Relaxed structures from a DFT study of an adlayer of NH on Si-terminated tetragonal MoSi2(112)

They can include metastable forms and reference structures, such as a clean host or a free molecule. Learned potentials proposed many of the starting structures, and made any amorphous part.

A slab (HMo24NSi60), relaxed in rev-vdW-DF2 with the first 48 atoms held:
86
Lattice="12.8556 0 0 -3.222 9.6417 0 0 0 25" pbc="T T F"
Si 3.178 3.18 6
Si 9.606 3.18 6
Si -0.039 6.394 6
Si 6.389 6.394 6
Si 3.172 9.608 6
Si 9.6 9.608 6
Si 5.609 2.397 6.673
Si 12.036 2.397 6.673
Si 2.392 5.611 6.673
Si 8.82 5.611 6.673
Si -0.825 8.825 6.673
Si 5.603 8.825 6.673
Mo 1.581 1.583 7.321
Mo 8.009 1.583 7.321
Mo 4.793 4.797 7.321
Mo 11.22 4.797 7.321
Mo 1.576 8.011 7.321
Mo 8.004 8.011 7.321
Si 3.982 0.769 7.968
Si 10.41 0.769 7.968
Si 0.765 3.983 7.968
Si 7.193 3.983 7.968
Si 3.977 7.197 7.968
Si 10.404 7.197 7.968
Si 3.196 3.199 8.641
Si 9.624 3.199 8.641
Si -0.02 6.413 8.641
Si 6.407 6.413 8.641
Si 3.191 9.627 8.641
Si 9.619 9.627 8.641
Mo 5.597 2.385 9.289
Mo 12.024 2.385 9.289
Mo 2.38 5.599 9.289
Mo 8.808 5.599 9.289
Mo -0.836 8.813 9.289
Mo 5.591 8.813 9.289
Si 1.57 1.571 9.937
Si 7.997 1.571 9.937
Si 4.781 4.785 9.937
Si 11.209 4.785 9.937
Si 1.564 7.999 9.937
Si 7.992 7.999 9.937
Si 4 0.787 10.609
Si 10.428 0.787 10.609
Si 0.784 4.001 10.609
Si 7.212 4.001 10.609
Si 3.995 7.215 10.609
Si 10.423 7.215 10.609
Mo 3.187 3.188 11.259
Mo 9.612 3.191 11.272
Mo -0.025 6.406 11.267
Mo 6.403 6.412 11.278
Mo 3.19 9.62 11.29
Mo 9.607 9.616 11.261
Si 2.406 5.606 11.849
Si 5.607 2.41 11.866
Si 12.038 2.401 11.851
Si 8.824 5.611 11.853
Si -0.814 8.819 11.857
Si 5.595 8.832 11.894
Si 8.036 8.012 12.639
Si 1.564 1.583 12.727
Si 8.02 1.623 12.724
Si 4.782 4.816 12.682
Si 11.228 4.801 12.726
Si 1.574 8.014 12.727
Mo 4.003 0.804 13.167
Mo 10.443 0.804 13.175
Mo 0.808 4.013 13.168
Mo 7.22 4.051 13.16
Mo -2.41 7.242 13.177
Mo 4.024 7.207 13.169
Si 3.171 3.216 13.849
Si 6.332 0.235 13.858
Si 9.622 3.203 13.87
Si -0.047 6.439 13.862
Si 6.404 6.397 13.886
Si 9.571 9.625 13.858
Si -0.783 2.459 14.338
Si 8.885 5.641 14.336
Si 2.312 5.739 14.34
Si 5.505 2.636 14.387
Si 5.882 8.713 14.412
Si -0.909 9.011 14.354
N 4.095 8.742 14.836
H 3.753 8.424 15.746

A slab (HMo24NSi60), relaxed in rev-vdW-DF2 with the first 48 atoms held:
86
Lattice="12.8556 0 0 -3.222 9.6417 0 0 0 25" pbc="T T F"
Si 3.178 3.18 6
Si 9.606 3.18 6
Si -0.039 6.394 6
Si 6.389 6.394 6
Si 3.172 9.608 6
Si 9.6 9.608 6
Si 5.609 2.397 6.673
Si 12.036 2.397 6.673
Si 2.392 5.611 6.673
Si 8.82 5.611 6.673
Si -0.825 8.825 6.673
Si 5.603 8.825 6.673
Mo 1.581 1.583 7.321
Mo 8.009 1.583 7.321
Mo 4.793 4.797 7.321
Mo 11.22 4.797 7.321
Mo 1.576 8.011 7.321
Mo 8.004 8.011 7.321
Si 3.982 0.769 7.968
Si 10.41 0.769 7.968
Si 0.765 3.983 7.968
Si 7.193 3.983 7.968
Si 3.977 7.197 7.968
Si 10.404 7.197 7.968
Si 3.196 3.199 8.641
Si 9.624 3.199 8.641
Si -0.02 6.413 8.641
Si 6.407 6.413 8.641
Si 3.191 9.627 8.641
Si 9.619 9.627 8.641
Mo 5.597 2.385 9.289
Mo 12.024 2.385 9.289
Mo 2.38 5.599 9.289
Mo 8.808 5.599 9.289
Mo -0.836 8.813 9.289
Mo 5.591 8.813 9.289
Si 1.57 1.571 9.937
Si 7.997 1.571 9.937
Si 4.781 4.785 9.937
Si 11.209 4.785 9.937
Si 1.564 7.999 9.937
Si 7.992 7.999 9.937
Si 4 0.787 10.609
Si 10.428 0.787 10.609
Si 0.784 4.001 10.609
Si 7.212 4.001 10.609
Si 3.995 7.215 10.609
Si 10.423 7.215 10.609
Mo 3.195 3.205 11.31
Mo 9.612 3.184 11.263
Mo -0.035 6.4 11.265
Mo 6.399 6.411 11.256
Mo 3.183 9.615 11.277
Mo 9.603 9.617 11.257
Si 12.035 2.397 11.85
Si 8.832 5.611 11.845
Si -0.826 8.811 11.849
Si 5.611 8.82 11.848
Si 5.598 2.401 11.869
Si 2.398 5.596 11.861
Si 4.826 4.859 12.579
Si 1.534 1.568 12.654
Si 7.996 1.587 12.72
Si 11.203 4.801 12.726
Si 1.547 8.019 12.712
Si 7.982 8.021 12.737
Mo 4.013 0.801 13.152
Mo 10.448 0.811 13.174
Mo 0.819 4.018 13.19
Mo 7.236 4.017 13.164
Mo -2.418 7.236 13.174
Mo 4.012 7.239 13.174
Si 6.347 0 13.881
Si 12.773 0.009 13.867
Si 9.556 3.216 13.863
Si -0.115 6.447 13.861
Si 6.324 6.403 13.861
Si 2.996 3.001 14.026
Si 11.918 2.649 14.33
Si 2.194 5.939 14.305
Si 8.686 5.85 14.307
Si -0.962 9.109 14.323
Si 5.488 9.07 14.318
Si 5.548 2.589 14.372
N 4.212 3.328 15.274
H 4.324 4.248 15.722

A slab (H3Mo24N3Si60), relaxed in rev-vdW-DF2 with the first 48 atoms held:
90
Lattice="12.8556 0 0 -3.222 9.6417 0 0 0 25" pbc="T T F"
Si 3.178 3.18 6
Si 9.606 3.18 6
Si -0.039 6.394 6
Si 6.389 6.394 6
Si 3.172 9.608 6
Si 9.6 9.608 6
Si 5.609 2.397 6.673
Si 12.036 2.397 6.673
Si 2.392 5.611 6.673
Si 8.82 5.611 6.673
Si -0.825 8.825 6.673
Si 5.603 8.825 6.673
Mo 1.581 1.583 7.321
Mo 8.009 1.583 7.321
Mo 4.793 4.797 7.321
Mo 11.22 4.797 7.321
Mo 1.576 8.011 7.321
Mo 8.004 8.011 7.321
Si 3.982 0.769 7.968
Si 10.41 0.769 7.968
Si 0.765 3.983 7.968
Si 7.193 3.983 7.968
Si 3.977 7.197 7.968
Si 10.404 7.197 7.968
Si 3.196 3.199 8.641
Si 9.624 3.199 8.641
Si -0.02 6.413 8.641
Si 6.407 6.413 8.641
Si 3.191 9.627 8.641
Si 9.619 9.627 8.641
Mo 5.597 2.385 9.289
Mo 12.024 2.385 9.289
Mo 2.38 5.599 9.289
Mo 8.808 5.599 9.289
Mo -0.836 8.813 9.289
Mo 5.591 8.813 9.289
Si 1.57 1.571 9.937
Si 7.997 1.571 9.937
Si 4.781 4.785 9.937
Si 11.209 4.785 9.937
Si 1.564 7.999 9.937
Si 7.992 7.999 9.937
Si 4 0.787 10.609
Si 10.428 0.787 10.609
Si 0.784 4.001 10.609
Si 7.212 4.001 10.609
Si 3.995 7.215 10.609
Si 10.423 7.215 10.609
Mo 3.195 3.191 11.306
Mo 9.617 3.196 11.292
Mo -0.031 6.405 11.304
Mo 6.402 6.402 11.256
Mo 3.197 9.63 11.279
Mo 9.62 9.632 11.289
Si 5.606 2.399 11.899
Si 12.022 2.403 11.9
Si 2.4 5.626 11.906
Si 8.81 5.637 11.867
Si -0.806 8.806 11.891
Si 5.629 8.82 11.851
Si 1.62 1.6 12.597
Si 8.051 1.584 12.639
Si 4.803 4.838 12.698
Si 11.217 4.846 12.712
Si 1.606 8.027 12.689
Si 8.011 8.032 12.653
Mo 4.041 7.259 13.129
Mo 4.031 0.754 13.161
Mo 10.463 0.778 13.178
Mo 0.763 3.986 13.158
Mo 7.199 4.008 13.175
Mo 10.392 7.272 13.155
Si 6.397 6.424 13.848
Si 3.089 3.449 13.888
Si 9.531 3.463 13.856
Si 0.253 6.306 13.903
Si 3.182 9.606 13.891
Si 9.597 9.61 13.926
Si 5.6 8.863 14.346
Si 5.851 2.279 14.419
Si 8.71 5.802 14.407
Si -0.944 9.043 14.4
Si -0.572 2.303 14.451
Si 2.529 5.732 14.524
N 4.067 2.291 14.841
N 10.488 2.321 14.838
N -0.939 7.26 14.833
H 10.13 1.986 15.736
H -1.29 6.919 15.731
H 3.732 1.978 15.755

A slab (H3Mo24N3Si60), relaxed in rev-vdW-DF2 with the first 48 atoms held:
90
Lattice="12.8556 0 0 -3.222 9.6417 0 0 0 25" pbc="T T F"
Si 3.178 3.18 6
Si 9.606 3.18 6
Si -0.039 6.394 6
Si 6.389 6.394 6
Si 3.172 9.608 6
Si 9.6 9.608 6
Si 5.609 2.397 6.673
Si 12.036 2.397 6.673
Si 2.392 5.611 6.673
Si 8.82 5.611 6.673
Si -0.825 8.825 6.673
Si 5.603 8.825 6.673
Mo 1.581 1.583 7.321
Mo 8.009 1.583 7.321
Mo 4.793 4.797 7.321
Mo 11.22 4.797 7.321
Mo 1.576 8.011 7.321
Mo 8.004 8.011 7.321
Si 3.982 0.769 7.968
Si 10.41 0.769 7.968
Si 0.765 3.983 7.968
Si 7.193 3.983 7.968
Si 3.977 7.197 7.968
Si 10.404 7.197 7.968
Si 3.196 3.199 8.641
Si 9.624 3.199 8.641
Si -0.02 6.413 8.641
Si 6.407 6.413 8.641
Si 3.191 9.627 8.641
Si 9.619 9.627 8.641
Mo 5.597 2.385 9.289
Mo 12.024 2.385 9.289
Mo 2.38 5.599 9.289
Mo 8.808 5.599 9.289
Mo -0.836 8.813 9.289
Mo 5.591 8.813 9.289
Si 1.57 1.571 9.937
Si 7.997 1.571 9.937
Si 4.781 4.785 9.937
Si 11.209 4.785 9.937
Si 1.564 7.999 9.937
Si 7.992 7.999 9.937
Si 4 0.787 10.609
Si 10.428 0.787 10.609
Si 0.784 4.001 10.609
Si 7.212 4.001 10.609
Si 3.995 7.215 10.609
Si 10.423 7.215 10.609
Mo 3.194 3.191 11.302
Mo 9.609 3.193 11.269
Mo -0.021 6.411 11.303
Mo 6.414 6.409 11.262
Mo 3.193 9.629 11.316
Mo 9.616 9.627 11.289
Si 8.822 5.626 11.844
Si 5.601 2.407 11.91
Si 12.024 2.408 11.861
Si 2.404 5.621 11.921
Si -0.807 8.805 11.894
Si 5.605 8.825 11.895
Si 1.584 1.616 12.647
Si 4.808 4.844 12.642
Si 8.041 8.005 12.624
Si 8.05 1.607 12.66
Si 11.205 4.814 12.709
Si 1.613 8.027 12.68
Mo 4.057 7.201 13.115
Mo 4.004 0.763 13.172
Mo 10.446 0.801 13.188
Mo 0.753 4.001 13.152
Mo 7.211 4.045 13.156
Mo 10.401 7.237 13.162
Si 6.311 0.12 13.902
Si 9.624 3.193 13.867
Si 3.074 3.51 13.868
Si 0.259 6.321 13.897
Si 6.408 6.382 13.873
Si 9.567 9.601 13.905
Si 8.862 5.586 14.328
Si -0.782 2.435 14.355
Si 5.833 2.394 14.439
Si 5.887 8.681 14.402
Si -0.98 9.06 14.405
Si 2.487 5.738 14.642
N 4.037 2.346 14.819
N -0.932 7.277 14.834
N 4.119 8.668 14.859
H 3.713 2.069 15.749
H -1.267 6.928 15.735
H 3.782 8.294 15.751

A slab (H3Mo24N3Si60), relaxed in rev-vdW-DF2 with the first 48 atoms held:
90
Lattice="12.8556 0 0 -3.222 9.6417 0 0 0 25" pbc="T T F"
Si 3.178 3.18 6
Si 9.606 3.18 6
Si -0.039 6.394 6
Si 6.389 6.394 6
Si 3.172 9.608 6
Si 9.6 9.608 6
Si 5.609 2.397 6.673
Si 12.036 2.397 6.673
Si 2.392 5.611 6.673
Si 8.82 5.611 6.673
Si -0.825 8.825 6.673
Si 5.603 8.825 6.673
Mo 1.581 1.583 7.321
Mo 8.009 1.583 7.321
Mo 4.793 4.797 7.321
Mo 11.22 4.797 7.321
Mo 1.576 8.011 7.321
Mo 8.004 8.011 7.321
Si 3.982 0.769 7.968
Si 10.41 0.769 7.968
Si 0.765 3.983 7.968
Si 7.193 3.983 7.968
Si 3.977 7.197 7.968
Si 10.404 7.197 7.968
Si 3.196 3.199 8.641
Si 9.624 3.199 8.641
Si -0.02 6.413 8.641
Si 6.407 6.413 8.641
Si 3.191 9.627 8.641
Si 9.619 9.627 8.641
Mo 5.597 2.385 9.289
Mo 12.024 2.385 9.289
Mo 2.38 5.599 9.289
Mo 8.808 5.599 9.289
Mo -0.836 8.813 9.289
Mo 5.591 8.813 9.289
Si 1.57 1.571 9.937
Si 7.997 1.571 9.937
Si 4.781 4.785 9.937
Si 11.209 4.785 9.937
Si 1.564 7.999 9.937
Si 7.992 7.999 9.937
Si 4 0.787 10.609
Si 10.428 0.787 10.609
Si 0.784 4.001 10.609
Si 7.212 4.001 10.609
Si 3.995 7.215 10.609
Si 10.423 7.215 10.609
Mo 3.189 3.189 11.286
Mo 9.612 3.193 11.297
Mo -0.029 6.406 11.271
Mo 6.404 6.408 11.274
Mo 3.197 9.626 11.313
Mo 9.618 9.629 11.279
Si 5.607 2.405 11.912
Si 12.024 2.406 11.899
Si 2.394 5.622 11.872
Si 8.828 5.626 11.862
Si -0.798 8.82 11.858
Si 5.604 8.816 11.895
Si 1.608 1.592 12.646
Si 8.033 8.027 12.605
Si 8.049 1.598 12.654
Si 4.791 4.832 12.676
Si 11.218 4.834 12.734
Si 1.595 8.026 12.683
Mo 4.015 0.782 13.176
Mo 10.45 0.763 13.177
Mo 0.764 4.016 13.169
Mo 7.201 4.039 13.158
Mo 4.029 7.2 13.156
Mo -2.417 7.276 13.16
Si 3.087 3.458 13.836
Si 6.328 0.165 13.899
Si 9.533 3.429 13.877
Si -0.041 6.429 13.867
Si 6.42 6.379 13.891
Si 9.593 9.616 13.892
Si -0.556 2.288 14.439
Si 2.279 5.793 14.426
Si 8.822 5.757 14.363
Si 5.882 8.668 14.423
Si -0.849 8.901 14.358
Si 5.886 2.412 14.527
N 4.068 2.356 14.831
N 10.512 2.294 14.855
N 4.109 8.689 14.86
H 3.713 2.028 15.731
H 3.759 8.323 15.748
H 10.171 1.973 15.763

A slab (H3Mo24N3Si60), relaxed in rev-vdW-DF2 with the first 48 atoms held:
90
Lattice="12.8556 0 0 -3.222 9.6417 0 0 0 25" pbc="T T F"
Si 3.178 3.18 6
Si 9.606 3.18 6
Si -0.039 6.394 6
Si 6.389 6.394 6
Si 3.172 9.608 6
Si 9.6 9.608 6
Si 5.609 2.397 6.673
Si 12.036 2.397 6.673
Si 2.392 5.611 6.673
Si 8.82 5.611 6.673
Si -0.825 8.825 6.673
Si 5.603 8.825 6.673
Mo 1.581 1.583 7.321
Mo 8.009 1.583 7.321
Mo 4.793 4.797 7.321
Mo 11.22 4.797 7.321
Mo 1.576 8.011 7.321
Mo 8.004 8.011 7.321
Si 3.982 0.769 7.968
Si 10.41 0.769 7.968
Si 0.765 3.983 7.968
Si 7.193 3.983 7.968
Si 3.977 7.197 7.968
Si 10.404 7.197 7.968
Si 3.196 3.199 8.641
Si 9.624 3.199 8.641
Si -0.02 6.413 8.641
Si 6.407 6.413 8.641
Si 3.191 9.627 8.641
Si 9.619 9.627 8.641
Mo 5.597 2.385 9.289
Mo 12.024 2.385 9.289
Mo 2.38 5.599 9.289
Mo 8.808 5.599 9.289
Mo -0.836 8.813 9.289
Mo 5.591 8.813 9.289
Si 1.57 1.571 9.937
Si 7.997 1.571 9.937
Si 4.781 4.785 9.937
Si 11.209 4.785 9.937
Si 1.564 7.999 9.937
Si 7.992 7.999 9.937
Si 4 0.787 10.609
Si 10.428 0.787 10.609
Si 0.784 4.001 10.609
Si 7.212 4.001 10.609
Si 3.995 7.215 10.609
Si 10.423 7.215 10.609
Mo 3.189 3.196 11.274
Mo 9.622 3.194 11.297
Mo -0.022 6.408 11.297
Mo 6.4 6.41 11.274
Mo 3.189 9.622 11.297
Mo 9.612 9.624 11.274
Si 5.613 2.406 11.876
Si 12.033 2.402 11.89
Si 2.388 5.615 11.89
Si 8.825 5.62 11.876
Si -0.82 8.834 11.876
Si 5.599 8.829 11.89
Si 1.598 1.602 12.606
Si 4.809 4.816 12.606
Si 8.02 8.03 12.606
Si 8.034 1.616 12.718
Si -1.61 4.83 12.718
Si 1.601 8.044 12.718
Mo 3.996 0.834 13.161
Mo 10.457 0.77 13.179
Mo 0.813 3.984 13.179
Mo 7.208 4.048 13.161
Mo 4.024 7.198 13.179
Mo 10.419 7.262 13.161
Si 6.348 0.264 13.865
Si 3.184 3.171 13.888
Si 9.559 3.478 13.865
Si 6.395 6.385 13.888
Si -0.086 6.692 13.865
Si 9.607 9.599 13.888
Si -0.561 2.269 14.413
Si 5.551 2.591 14.423
Si 2.65 5.483 14.413
Si 8.761 5.805 14.422
Si 5.861 8.697 14.413
Si -0.882 9.019 14.423
N 10.509 2.311 14.845
N 0.865 5.525 14.845
N 4.076 8.739 14.845
H 10.164 2 15.754
H 0.519 5.214 15.754
H 3.73 8.428 15.754

A slab (H6Mo24N6Si60), relaxed in rev-vdW-DF2 with the first 48 atoms held:
96
Lattice="12.8556 0 0 -3.222 9.6417 0 0 0 25" pbc="T T F"
Si 3.178 3.18 6
Si 9.606 3.18 6
Si -0.039 6.394 6
Si 6.389 6.394 6
Si 3.172 9.608 6
Si 9.6 9.608 6
Si 5.609 2.397 6.673
Si 12.036 2.397 6.673
Si 2.392 5.611 6.673
Si 8.82 5.611 6.673
Si -0.825 8.825 6.673
Si 5.603 8.825 6.673
Mo 1.581 1.583 7.321
Mo 8.009 1.583 7.321
Mo 4.793 4.797 7.321
Mo 11.22 4.797 7.321
Mo 1.576 8.011 7.321
Mo 8.004 8.011 7.321
Si 3.982 0.769 7.968
Si 10.41 0.769 7.968
Si 0.765 3.983 7.968
Si 7.193 3.983 7.968
Si 3.977 7.197 7.968
Si 10.404 7.197 7.968
Si 3.196 3.199 8.641
Si 9.624 3.199 8.641
Si -0.02 6.413 8.641
Si 6.407 6.413 8.641
Si 3.191 9.627 8.641
Si 9.619 9.627 8.641
Mo 5.597 2.385 9.289
Mo 12.024 2.385 9.289
Mo 2.38 5.599 9.289
Mo 8.808 5.599 9.289
Mo -0.836 8.813 9.289
Mo 5.591 8.813 9.289
Si 1.57 1.571 9.937
Si 7.997 1.571 9.937
Si 4.781 4.785 9.937
Si 11.209 4.785 9.937
Si 1.564 7.999 9.937
Si 7.992 7.999 9.937
Si 4 0.787 10.609
Si 10.428 0.787 10.609
Si 0.784 4.001 10.609
Si 7.212 4.001 10.609
Si 3.995 7.215 10.609
Si 10.423 7.215 10.609
Mo 3.194 3.202 11.308
Mo 9.622 3.202 11.308
Mo -0.022 6.416 11.308
Mo 6.406 6.416 11.308
Mo 3.189 9.63 11.308
Mo 9.617 9.63 11.308
Si 5.611 2.413 11.91
Si 12.039 2.413 11.91
Si 2.394 5.627 11.91
Si 8.822 5.627 11.91
Si -0.822 8.841 11.91
Si 5.605 8.841 11.91
Si 1.604 1.621 12.629
Si 8.032 1.621 12.629
Si -1.613 4.835 12.629
Si 4.815 4.835 12.628
Si 1.599 8.049 12.628
Si 8.026 8.049 12.628
Mo 3.997 0.8 13.156
Mo 10.425 0.8 13.157
Mo 0.78 4.014 13.156
Mo 7.208 4.014 13.156
Mo 3.991 7.228 13.156
Mo 10.419 7.228 13.156
Si 6.277 0.128 13.892
Si 12.705 0.129 13.892
Si 3.061 3.343 13.892
Si 9.489 3.345 13.892
Si -0.157 6.556 13.892
Si 6.271 6.556 13.892
Si -0.549 2.358 14.489
Si 5.879 2.358 14.488
Si 2.662 5.572 14.489
Si 9.09 5.572 14.49
Si -0.554 8.785 14.488
Si 5.873 8.785 14.488
N 4.095 2.295 14.875
N 10.522 2.295 14.874
N 0.879 5.509 14.876
N 7.306 5.51 14.876
N -2.337 8.724 14.876
N 4.09 8.723 14.876
H 3.761 1.926 15.765
H 10.187 1.929 15.766
H 0.544 5.14 15.766
H 6.971 5.14 15.766
H -2.672 8.354 15.765
H 3.755 8.354 15.765

A slab (H6Mo24N6Si60), relaxed in rev-vdW-DF2 with the first 48 atoms held:
96
Lattice="12.8556 0 0 -3.222 9.6417 0 0 0 25" pbc="T T F"
Si 3.178 3.18 6
Si 9.606 3.18 6
Si -0.039 6.394 6
Si 6.389 6.394 6
Si 3.172 9.608 6
Si 9.6 9.608 6
Si 5.609 2.397 6.673
Si 12.036 2.397 6.673
Si 2.392 5.611 6.673
Si 8.82 5.611 6.673
Si -0.825 8.825 6.673
Si 5.603 8.825 6.673
Mo 1.581 1.583 7.321
Mo 8.009 1.583 7.321
Mo 4.793 4.797 7.321
Mo 11.22 4.797 7.321
Mo 1.576 8.011 7.321
Mo 8.004 8.011 7.321
Si 3.982 0.769 7.968
Si 10.41 0.769 7.968
Si 0.765 3.983 7.968
Si 7.193 3.983 7.968
Si 3.977 7.197 7.968
Si 10.404 7.197 7.968
Si 3.196 3.199 8.641
Si 9.624 3.199 8.641
Si -0.02 6.413 8.641
Si 6.407 6.413 8.641
Si 3.191 9.627 8.641
Si 9.619 9.627 8.641
Mo 5.597 2.385 9.289
Mo 12.024 2.385 9.289
Mo 2.38 5.599 9.289
Mo 8.808 5.599 9.289
Mo -0.836 8.813 9.289
Mo 5.591 8.813 9.289
Si 1.57 1.571 9.937
Si 7.997 1.571 9.937
Si 4.781 4.785 9.937
Si 11.209 4.785 9.937
Si 1.564 7.999 9.937
Si 7.992 7.999 9.937
Si 4 0.787 10.609
Si 10.428 0.787 10.609
Si 0.784 4.001 10.609
Si 7.212 4.001 10.609
Si 3.995 7.215 10.609
Si 10.423 7.215 10.609
Mo 3.196 3.199 11.323
Mo 9.635 3.206 11.291
Mo -0.023 6.417 11.312
Mo 6.4 6.407 11.304
Mo 3.193 9.607 11.303
Mo 9.613 9.638 11.297
Si 12.03 2.408 11.808
Si 5.634 2.377 11.918
Si 2.393 5.598 11.912
Si 8.82 5.593 11.925
Si -0.867 8.839 11.932
Si 5.619 8.831 11.893
Si 1.621 1.625 12.57
Si 8.023 1.58 12.602
Si -1.599 4.839 12.581
Si 7.998 8.005 12.594
Si 1.586 8.05 12.641
Si 4.839 4.809 12.654
Mo 7.269 3.943 13.129
Mo 3.986 7.174 13.145
Mo 3.978 0.776 13.182
Mo 10.492 0.857 13.176
Mo 0.752 4 13.189
Mo 10.368 7.246 13.162
Si 3.361 3.054 13.912
Si 0.107 6.296 13.888
Si 6.265 6.643 13.901
Si 3.47 9.491 13.878
Si 9.396 3.016 14.07
Si 9.388 9.374 14.08
Si -0.81 2.422 14.214
Si 5.617 2.627 14.498
Si 8.998 5.575 14.466
Si 2.371 5.913 14.546
Si 5.737 8.912 14.478
Si -0.89 9.08 14.496
N 5.553 0.822 14.838
N 2.292 4.106 14.858
N 7.242 5.511 14.859
N -0.945 7.326 14.879
N 9.72 4.214 15.344
N 0.93 0.092 15.357
H 5.234 0.484 15.747
H 1.014 1.013 15.799
H 1.929 3.786 15.758
H 10.646 4.327 15.771
H 6.919 5.16 15.765
H -1.282 7.022 15.795

A slab (H6Mo24N6Si60), relaxed in rev-vdW-DF2 with the first 48 atoms held:
96
Lattice="12.8556 0 0 -3.222 9.6417 0 0 0 25" pbc="T T F"
Si 3.178 3.18 6
Si 9.606 3.18 6
Si -0.039 6.394 6
Si 6.389 6.394 6
Si 3.172 9.608 6
Si 9.6 9.608 6
Si 5.609 2.397 6.673
Si 12.036 2.397 6.673
Si 2.392 5.611 6.673
Si 8.82 5.611 6.673
Si -0.825 8.825 6.673
Si 5.603 8.825 6.673
Mo 1.581 1.583 7.321
Mo 8.009 1.583 7.321
Mo 4.793 4.797 7.321
Mo 11.22 4.797 7.321
Mo 1.576 8.011 7.321
Mo 8.004 8.011 7.321
Si 3.982 0.769 7.968
Si 10.41 0.769 7.968
Si 0.765 3.983 7.968
Si 7.193 3.983 7.968
Si 3.977 7.197 7.968
Si 10.404 7.197 7.968
Si 3.196 3.199 8.641
Si 9.624 3.199 8.641
Si -0.02 6.413 8.641
Si 6.407 6.413 8.641
Si 3.191 9.627 8.641
Si 9.619 9.627 8.641
Mo 5.597 2.385 9.289
Mo 12.024 2.385 9.289
Mo 2.38 5.599 9.289
Mo 8.808 5.599 9.289
Mo -0.836 8.813 9.289
Mo 5.591 8.813 9.289
Si 1.57 1.571 9.937
Si 7.997 1.571 9.937
Si 4.781 4.785 9.937
Si 11.209 4.785 9.937
Si 1.564 7.999 9.937
Si 7.992 7.999 9.937
Si 4 0.787 10.609
Si 10.428 0.787 10.609
Si 0.784 4.001 10.609
Si 7.212 4.001 10.609
Si 3.995 7.215 10.609
Si 10.423 7.215 10.609
Mo 3.19 3.197 11.302
Mo 9.609 3.188 11.284
Mo -0.025 6.415 11.309
Mo 6.414 6.411 11.297
Mo 3.186 9.633 11.313
Mo 9.626 9.634 11.307
Si 5.607 2.409 11.918
Si 12.039 2.411 11.909
Si 2.382 5.629 11.912
Si 8.813 5.633 11.856
Si -0.817 8.829 11.912
Si 5.618 8.8 11.918
Si 1.611 1.619 12.626
Si 8.029 1.601 12.63
Si 4.781 4.81 12.558
Si 1.607 8.04 12.64
Si 8.053 8.055 12.558
Si 11.206 4.822 12.723
Mo 4.022 7.213 13.14
Mo 3.999 0.792 13.162
Mo 10.42 0.768 13.179
Mo 0.77 4.005 13.159
Mo 7.208 4.056 13.184
Mo 10.423 7.229 13.168
Si 9.546 3.322 13.823
Si 6.261 0.113 13.907
Si 12.696 0.106 13.887
Si 3.053 3.343 13.898
Si -0.119 6.582 13.897
Si 6.156 6.19 14.056
Si 8.976 5.545 14.333
Si -0.542 2.346 14.499
Si 5.887 2.379 14.485
Si 2.696 5.572 14.495
Si -0.527 8.796 14.547
Si 5.85 8.758 14.476
N 4.105 2.301 14.871
N 10.526 2.295 14.884
N 0.905 5.512 14.872
N -2.33 8.717 14.869
N 4.107 8.732 14.887
N 6.526 7.366 15.324
H 7.462 7.439 15.737
H -2.669 8.311 15.743
H 3.781 1.943 15.771
H 10.165 1.95 15.772
H 0.57 5.16 15.769
H 3.797 8.337 15.777

A slab (H6Mo24N6Si60), relaxed in rev-vdW-DF2 with the first 48 atoms held:
96
Lattice="12.8556 0 0 -3.222 9.6417 0 0 0 25" pbc="T T F"
Si 3.178 3.18 6
Si 9.606 3.18 6
Si -0.039 6.394 6
Si 6.389 6.394 6
Si 3.172 9.608 6
Si 9.6 9.608 6
Si 5.609 2.397 6.673
Si 12.036 2.397 6.673
Si 2.392 5.611 6.673
Si 8.82 5.611 6.673
Si -0.825 8.825 6.673
Si 5.603 8.825 6.673
Mo 1.581 1.583 7.321
Mo 8.009 1.583 7.321
Mo 4.793 4.797 7.321
Mo 11.22 4.797 7.321
Mo 1.576 8.011 7.321
Mo 8.004 8.011 7.321
Si 3.982 0.769 7.968
Si 10.41 0.769 7.968
Si 0.765 3.983 7.968
Si 7.193 3.983 7.968
Si 3.977 7.197 7.968
Si 10.404 7.197 7.968
Si 3.196 3.199 8.641
Si 9.624 3.199 8.641
Si -0.02 6.413 8.641
Si 6.407 6.413 8.641
Si 3.191 9.627 8.641
Si 9.619 9.627 8.641
Mo 5.597 2.385 9.289
Mo 12.024 2.385 9.289
Mo 2.38 5.599 9.289
Mo 8.808 5.599 9.289
Mo -0.836 8.813 9.289
Mo 5.591 8.813 9.289
Si 1.57 1.571 9.937
Si 7.997 1.571 9.937
Si 4.781 4.785 9.937
Si 11.209 4.785 9.937
Si 1.564 7.999 9.937
Si 7.992 7.999 9.937
Si 4 0.787 10.609
Si 10.428 0.787 10.609
Si 0.784 4.001 10.609
Si 7.212 4.001 10.609
Si 3.995 7.215 10.609
Si 10.423 7.215 10.609
Mo 3.193 3.192 11.307
Mo 9.611 3.205 11.304
Mo -0.018 6.426 11.307
Mo 6.403 6.406 11.278
Mo 9.601 9.596 11.265
Mo 3.2 9.63 11.352
Si 8.842 5.597 11.849
Si 5.575 2.421 11.938
Si 11.992 2.392 11.949
Si 2.392 5.583 11.856
Si -0.808 8.81 11.883
Si 5.603 8.81 11.916
Si 4.803 4.835 12.522
Si 11.234 4.821 12.503
Si 8.032 1.588 12.582
Si 1.598 8.043 12.602
Si 8.019 8.028 12.619
Si 1.551 1.529 12.658
Mo 3.991 0.808 13.166
Mo 10.372 0.796 13.155
Mo 0.793 3.996 13.173
Mo 7.24 4.043 13.187
Mo 4.008 7.148 13.169
Mo -2.394 7.225 13.201
Si -3.165 9.579 13.827
Si 3.129 9.597 13.838
Si 6.28 6.318 13.929
Si 2.981 3.02 14.013
Si 9.372 2.965 14.063
Si -0.281 6.155 14.059
Si 8.658 5.921 14.274
Si 2.209 5.809 14.352
Si -0.953 9.113 14.394
Si 5.92 8.649 14.492
Si -0.812 2.726 14.58
Si 5.669 2.845 14.592
N 11.921 0.963 14.894
N 5.54 1.109 14.902
N 4.148 8.621 14.892
N 4.168 3.444 15.264
N 10.569 3.369 15.295
N 0.922 6.569 15.31
H 4.2 4.411 15.607
H 10.61 4.311 15.7
H 0.987 7.519 15.703
H 11.535 0.617 15.776
H 5.148 0.797 15.794
H 3.816 8.316 15.807
